Relaxed structures from a DFT study of MoO(acac) adsorbed on Mo(321)

They can include metastable forms and reference structures, such as a clean host or a free molecule. Learned potentials proposed many of the starting structures, and made any amorphous part.

A slab (C5H7Mo67O3), relaxed in rev-vdW-DF2 with the first 30 atoms held:
82
Lattice="9.9571 0 0 -1.9914 11.1768 0 0 0 25" pbc="T T F"
Mo 0 0 6
Mo 7.966 1.863 6
Mo 5.974 3.726 6
Mo 3.983 5.588 6
Mo 1.991 7.451 6
Mo 0 9.314 6
Mo 2.987 0.532 6.841
Mo 0.996 2.395 6.841
Mo 8.961 4.258 6.841
Mo 6.97 6.121 6.841
Mo 4.978 7.983 6.841
Mo 2.987 9.846 6.841
Mo 5.974 1.065 7.683
Mo 3.983 2.927 7.683
Mo 1.991 4.79 7.683
Mo 0 6.653 7.683
Mo 7.966 8.516 7.683
Mo 5.974 10.379 7.683
Mo 8.961 1.597 8.525
Mo 6.97 3.46 8.525
Mo 4.978 5.322 8.525
Mo 2.987 7.185 8.525
Mo 0.996 9.048 8.525
Mo -0.996 10.911 8.525
Mo 3.983 0.266 9.366
Mo 1.991 2.129 9.366
Mo 0 3.992 9.366
Mo 7.966 5.854 9.366
Mo 5.974 7.717 9.366
Mo 3.983 9.58 9.366
Mo 6.981 0.801 10.227
Mo 4.998 2.662 10.221
Mo 3.005 4.518 10.215
Mo 1.017 6.382 10.211
Mo -0.977 8.249 10.221
Mo 6.975 10.104 10.186
Mo 0.027 1.303 11.046
Mo 0.047 10.634 11.04
Mo 8.006 3.174 11.076
Mo 6.015 5.034 11.079
Mo 4.028 6.893 11.064
Mo 2.037 8.768 11.068
Mo 5.026 0.011 11.909
Mo 2.999 1.836 11.894
Mo 1.019 3.705 11.897
Mo -0.959 5.577 11.895
Mo 6.999 7.441 11.919
Mo 5.02 9.318 11.873
Mo 8.007 9.871 12.739
Mo 7.963 0.504 12.769
Mo 5.98 2.383 12.805
Mo 3.99 4.214 12.777
Mo 2.021 6.098 12.764
Mo 0.04 7.96 12.784
Mo 3.052 8.486 13.45
Mo 0.967 1.101 13.541
Mo 8.925 2.97 13.46
Mo 6.925 4.814 13.502
Mo 4.975 6.665 13.489
Mo 1.042 10.314 13.547
Mo -0.047 5.324 14.227
Mo 3.946 1.569 14.307
Mo 1.969 3.462 14.279
Mo 8.022 7.149 14.277
Mo 5.992 9.056 14.326
Mo 3.99 10.844 14.267
Mo -1.107 9.889 15.139
O 0.937 10.027 15.629
O 0.932 0.747 15.696
O 7.468 8.616 15.672
C 1.965 1.633 16.021
H 0.992 3.692 16.084
C 1.793 11.042 16.064
H 3.666 9.854 16.19
C 3.257 1.138 16.425
C 1.468 2.863 16.735
C 2.978 10.505 16.814
H 3.838 1.749 17.123
H 5.555 0.132 17.28
H 2.261 3.332 17.33
H 0.609 2.608 17.376
H 2.646 9.796 17.593

A slab (C5H7Mo67O3), relaxed in rev-vdW-DF2 with the first 30 atoms held:
82
Lattice="9.9571 0 0 -1.9914 11.1768 0 0 0 25" pbc="T T F"
Mo 0 0 6
Mo 7.966 1.863 6
Mo 5.974 3.726 6
Mo 3.983 5.588 6
Mo 1.991 7.451 6
Mo 0 9.314 6
Mo 2.987 0.532 6.841
Mo 0.996 2.395 6.841
Mo 8.961 4.258 6.841
Mo 6.97 6.121 6.841
Mo 4.978 7.983 6.841
Mo 2.987 9.846 6.841
Mo 5.974 1.065 7.683
Mo 3.983 2.927 7.683
Mo 1.991 4.79 7.683
Mo 0 6.653 7.683
Mo 7.966 8.516 7.683
Mo 5.974 10.379 7.683
Mo 8.961 1.597 8.525
Mo 6.97 3.46 8.525
Mo 4.978 5.322 8.525
Mo 2.987 7.185 8.525
Mo 0.996 9.048 8.525
Mo -0.996 10.911 8.525
Mo 3.983 0.266 9.366
Mo 1.991 2.129 9.366
Mo 0 3.992 9.366
Mo 7.966 5.854 9.366
Mo 5.974 7.717 9.366
Mo 3.983 9.58 9.366
Mo 6.987 0.794 10.203
Mo 4.997 2.665 10.207
Mo 3.001 4.528 10.204
Mo 1.011 6.391 10.208
Mo -0.99 8.246 10.222
Mo 6.991 10.107 10.226
Mo 0.048 1.301 11.074
Mo 8.004 3.163 11.068
Mo 6.018 5.033 11.054
Mo 4.019 6.902 11.06
Mo 2.019 8.769 11.076
Mo 0.041 10.619 11.081
Mo 3.055 1.852 11.884
Mo 1.032 3.736 11.891
Mo -0.973 5.55 11.907
Mo 6.989 7.441 11.932
Mo 4.985 9.317 11.886
Mo 3.018 11.174 11.873
Mo 7.958 0.513 12.767
Mo 5.992 2.378 12.751
Mo 4.007 4.261 12.751
Mo 2.01 6.109 12.759
Mo 0.011 7.885 12.761
Mo 7.981 9.768 12.852
Mo 2.943 8.567 13.449
Mo 1.073 1.22 13.509
Mo 6.948 4.815 13.489
Mo 4.936 6.663 13.468
Mo 0.95 10.347 13.535
Mo 8.935 2.9 13.552
Mo 4.026 1.584 14.184
Mo 1.967 3.495 14.238
Mo -0.039 5.255 14.241
Mo 7.933 7.121 14.309
Mo 4.021 10.951 14.339
Mo 5.815 8.932 14.383
O -0.886 10.606 14.542
Mo 9.13 0.113 14.98
O 7.121 8.252 15.952
O 4.706 9.801 16.001
H -0.281 8.937 16.417
C 5.547 10.81 16.543
C 7.589 9.238 16.74
H 5.931 1.064 16.818
C 6.833 10.364 17.083
C -0.989 9.013 17.263
C 6.766 0.622 17.392
H 7.409 1.455 17.712
H -0.951 8.056 17.808
H 7.295 11.029 17.82
H -0.663 9.825 17.925
H 6.34 0.126 18.282

A slab (C5H7Mo67O3), relaxed in rev-vdW-DF2 with the first 30 atoms held:
82
Lattice="9.9571 0 0 -1.9914 11.1768 0 0 0 25" pbc="T T F"
Mo 0 0 6
Mo 7.966 1.863 6
Mo 5.974 3.726 6
Mo 3.983 5.588 6
Mo 1.991 7.451 6
Mo 0 9.314 6
Mo 2.987 0.532 6.841
Mo 0.996 2.395 6.841
Mo 8.961 4.258 6.841
Mo 6.97 6.121 6.841
Mo 4.978 7.983 6.841
Mo 2.987 9.846 6.841
Mo 5.974 1.065 7.683
Mo 3.983 2.927 7.683
Mo 1.991 4.79 7.683
Mo 0 6.653 7.683
Mo 7.966 8.516 7.683
Mo 5.974 10.379 7.683
Mo 8.961 1.597 8.525
Mo 6.97 3.46 8.525
Mo 4.978 5.322 8.525
Mo 2.987 7.185 8.525
Mo 0.996 9.048 8.525
Mo -0.996 10.911 8.525
Mo 3.983 0.266 9.366
Mo 1.991 2.129 9.366
Mo 0 3.992 9.366
Mo 7.966 5.854 9.366
Mo 5.974 7.717 9.366
Mo 3.983 9.58 9.366
Mo 6.988 0.793 10.216
Mo 5 2.657 10.212
Mo 3.006 4.523 10.221
Mo 1 6.379 10.186
Mo -0.985 8.252 10.227
Mo 6.989 10.113 10.221
Mo 4.029 6.908 11.039
Mo 2.017 8.755 11.046
Mo 0.041 1.309 11.08
Mo 8.011 3.168 11.064
Mo 6.02 5.043 11.068
Mo 0.04 10.625 11.076
Mo 3.024 1.852 11.894
Mo 1.025 3.716 11.919
Mo -0.955 5.593 11.874
Mo 7.017 7.462 11.909
Mo 4.99 9.288 11.894
Mo 3.01 11.157 11.897
Mo 2.032 6.146 12.739
Mo 7.972 0.489 12.775
Mo 6.004 2.371 12.765
Mo 4.022 4.236 12.785
Mo -0.002 7.955 12.769
Mo 7.971 9.836 12.805
Mo 0.95 1.09 13.502
Mo 8.957 2.939 13.489
Mo 7.034 4.762 13.45
Mo 5.024 6.59 13.547
Mo 2.958 8.552 13.54
Mo 0.959 10.422 13.46
Mo 3.935 1.601 14.226
Mo 2.046 3.423 14.278
Mo 0.017 5.33 14.327
Mo 7.973 7.119 14.266
Mo 5.936 9.021 14.306
Mo 3.958 10.913 14.281
Mo 2.873 6.164 15.138
O 4.917 6.308 15.629
O 1.493 4.89 15.673
O 2.915 8.198 15.694
C 3.944 9.088 16.021
C 5.77 7.327 16.062
H 2.984 11.159 16.073
H 7.644 6.141 16.192
C 5.239 8.598 16.423
C 3.442 10.32 16.728
C 6.956 6.793 16.814
H 5.817 9.21 17.123
H 7.542 7.599 17.276
H 4.228 10.784 17.339
H 2.57 10.07 17.354
H 6.626 6.087 17.596

A slab (C5H7Mo67O3), relaxed in rev-vdW-DF2 with the first 30 atoms held:
82
Lattice="9.9571 0 0 -1.9914 11.1768 0 0 0 25" pbc="T T F"
Mo 0 0 6
Mo 7.966 1.863 6
Mo 5.974 3.726 6
Mo 3.983 5.588 6
Mo 1.991 7.451 6
Mo 0 9.314 6
Mo 2.987 0.532 6.841
Mo 0.996 2.395 6.841
Mo 8.961 4.258 6.841
Mo 6.97 6.121 6.841
Mo 4.978 7.983 6.841
Mo 2.987 9.846 6.841
Mo 5.974 1.065 7.683
Mo 3.983 2.927 7.683
Mo 1.991 4.79 7.683
Mo 0 6.653 7.683
Mo 7.966 8.516 7.683
Mo 5.974 10.379 7.683
Mo 8.961 1.597 8.525
Mo 6.97 3.46 8.525
Mo 4.978 5.322 8.525
Mo 2.987 7.185 8.525
Mo 0.996 9.048 8.525
Mo -0.996 10.911 8.525
Mo 3.983 0.266 9.366
Mo 1.991 2.129 9.366
Mo 0 3.992 9.366
Mo 7.966 5.854 9.366
Mo 5.974 7.717 9.366
Mo 3.983 9.58 9.366
Mo 6.991 0.8 10.22
Mo 5.003 2.657 10.218
Mo 3.005 4.523 10.205
Mo 1.015 6.391 10.215
Mo -0.987 8.247 10.224
Mo 6.973 10.11 10.183
Mo 0.035 1.303 11.074
Mo 8.02 3.174 11.065
Mo 6.013 5.042 11.059
Mo 4.025 6.911 11.063
Mo 2.014 8.781 11.086
Mo 0.027 10.63 11.055
Mo 4.996 -0.001 11.896
Mo 3.012 1.841 11.879
Mo 1.044 3.712 11.909
Mo -0.955 5.557 11.898
Mo 6.974 7.443 11.911
Mo 4.979 9.339 11.886
Mo 7.95 9.854 12.737
Mo 7.977 0.54 12.785
Mo 6.074 2.429 12.763
Mo 4.004 4.236 12.755
Mo 2.007 6.146 12.754
Mo -0.011 7.979 12.802
Mo 1.049 1.135 13.54
Mo 8.977 2.957 13.511
Mo 6.946 4.791 13.492
Mo 4.963 6.682 13.481
Mo 2.982 8.47 13.519
Mo 0.958 10.306 13.604
Mo 4.005 1.703 14.245
Mo -0.018 5.306 14.241
Mo 2.022 3.532 14.252
Mo 7.998 7.109 14.281
Mo 5.917 9.065 14.316
Mo 3.932 10.958 14.274
Mo -1.308 9.695 15.055
O 2.047 9.345 15.227
O 2.06 0.055 15.338
O 7.293 8.424 15.696
C 3.001 0.897 16.034
C 2.851 10.158 16.044
C 4.363 0.348 16.211
H 1.443 2.155 16.845
H 3.985 8.503 16.827
H 4.918 0.912 16.971
C 2.349 1.62 17.184
C 3.498 9.423 17.188
H 3.041 2.354 17.619
H 4.255 10.053 17.676
H 2.743 9.14 17.946
H 2.048 0.914 17.983

A slab (C5H7Mo67O3), relaxed in rev-vdW-DF2 with the first 30 atoms held:
82
Lattice="9.9571 0 0 -1.9914 11.1768 0 0 0 25" pbc="T T F"
Mo 0 0 6
Mo 7.966 1.863 6
Mo 5.974 3.726 6
Mo 3.983 5.588 6
Mo 1.991 7.451 6
Mo 0 9.314 6
Mo 2.987 0.532 6.841
Mo 0.996 2.395 6.841
Mo 8.961 4.258 6.841
Mo 6.97 6.121 6.841
Mo 4.978 7.983 6.841
Mo 2.987 9.846 6.841
Mo 5.974 1.065 7.683
Mo 3.983 2.927 7.683
Mo 1.991 4.79 7.683
Mo 0 6.653 7.683
Mo 7.966 8.516 7.683
Mo 5.974 10.379 7.683
Mo 8.961 1.597 8.525
Mo 6.97 3.46 8.525
Mo 4.978 5.322 8.525
Mo 2.987 7.185 8.525
Mo 0.996 9.048 8.525
Mo -0.996 10.911 8.525
Mo 3.983 0.266 9.366
Mo 1.991 2.129 9.366
Mo 0 3.992 9.366
Mo 7.966 5.854 9.366
Mo 5.974 7.717 9.366
Mo 3.983 9.58 9.366
Mo 6.977 0.799 10.23
Mo 5 2.659 10.224
Mo 3.009 4.514 10.22
Mo 1.02 6.381 10.208
Mo -0.978 8.242 10.215
Mo 6.981 10.107 10.193
Mo 0.022 1.294 11.058
Mo 8.009 3.173 11.069
Mo 6.015 5.033 11.075
Mo 4.038 6.899 11.062
Mo 2.033 8.768 11.059
Mo 0.042 10.624 11.067
Mo 5.023 0.004 11.918
Mo 3.003 1.832 11.926
Mo 1.017 3.698 11.906
Mo -0.958 5.568 11.893
Mo 7 7.441 11.92
Mo 5.01 9.319 11.871
Mo 7.976 9.869 12.706
Mo 7.982 0.516 12.764
Mo 5.986 2.38 12.799
Mo 3.993 4.235 12.775
Mo 2.028 6.11 12.755
Mo 0.046 7.971 12.799
Mo 8.929 2.963 13.476
Mo 6.932 4.8 13.497
Mo 4.998 6.668 13.482
Mo 3.062 8.462 13.454
Mo 0.957 1.019 13.613
Mo 1.017 10.295 13.564
Mo 1.89 3.569 14.236
Mo -0.028 5.307 14.248
Mo 3.882 1.628 14.254
Mo 8.029 7.151 14.277
Mo 5.995 9.11 14.329
Mo 3.96 10.8 14.263
Mo -0.954 9.751 15.11
O 2.015 1.793 15.439
O 2.186 11.086 15.47
O 7.438 8.582 15.663
C 1.14 10.24 16.024
H 2.427 8.494 16.087
C 1.304 0.834 16.182
H 9.47 2.033 16.343
C 0.031 10.896 16.708
C 1.762 9.073 16.753
C 0.168 1.42 16.979
H 0.989 8.379 17.117
H 9.516 0.621 17.423
H 2.362 9.429 17.61
H -0.279 10.507 17.686
H 0.564 2.061 17.787
